Co4OsN4 (P-43m)

Co4OsN4 was built from Mg4ReN4 (P-43m; itself a randomly generated crystal) by replacing Re by Os, then replacing Mg by Co.

Method
Structure relaxed by PBEsol in the program Quantum ESPRESSO. Relaxed separately: the machine-learned potential PET-OMat-S.

Computing times, on virtual CPUs of a shared server
Method | k-points | One run
PBEsol (Quantum ESPRESSO) | 7×7×7 | 2.8 min on 1 CPU
PET-OMat-S | n/a | under 1 s on 1 CPU
One run is the wall time to compute the 9-atom cell from scratch, at fixed geometry with those k-points, plus any analysis of its bands, orbitals and charges, which differs between methods.

A machine-learned potential finds that this structure, once disturbed, distorts and gains at least 92 meV per atom. The density of states is a broadened average over interpolated bands, and can be 20% or more from the value at the Fermi level itself. In a related crystal, the density of states at E_F still moved on a denser k-mesh. The properties listed below are for a state with no moment on Co.

Structure
data_Co4OsN4
_symmetry_space_group_name_H-M 'P-43m'
_symmetry_Int_Tables_number 215
_cell_length_a 4.46
_cell_length_b 4.46
_cell_length_c 4.46
_cell_angle_alpha 90
_cell_angle_beta 90
_cell_angle_gamma 90
loop_
_atom_site_label
_atom_site_fract_x
_atom_site_fract_y
_atom_site_fract_z
N1 0.2463 0.2463 0.2463
Co1 0 0 0.5
Co2 0 0 0
Os1 0.5 0.5 0.5

Properties
Method | Formation energy (eV/atom) | Volume per atom (Å³) | Bulk modulus (GPa) | Density of states at E_F (states/eV per atom)
PBEsol | 0.270 | 9.86 | n/a | 0.57
PET-OMat-S | 0.318 | 10.22 | 246 | n/a

It has no band gap in PBEsol, and the states at the Fermi level are mainly Co d.

Stability
At 0 K, PET-OMat-S finds it unstable, with imaginary vibration in a supercell of 72 atoms (down to 41i cm⁻¹). In PBEsol it is unstable against its elements.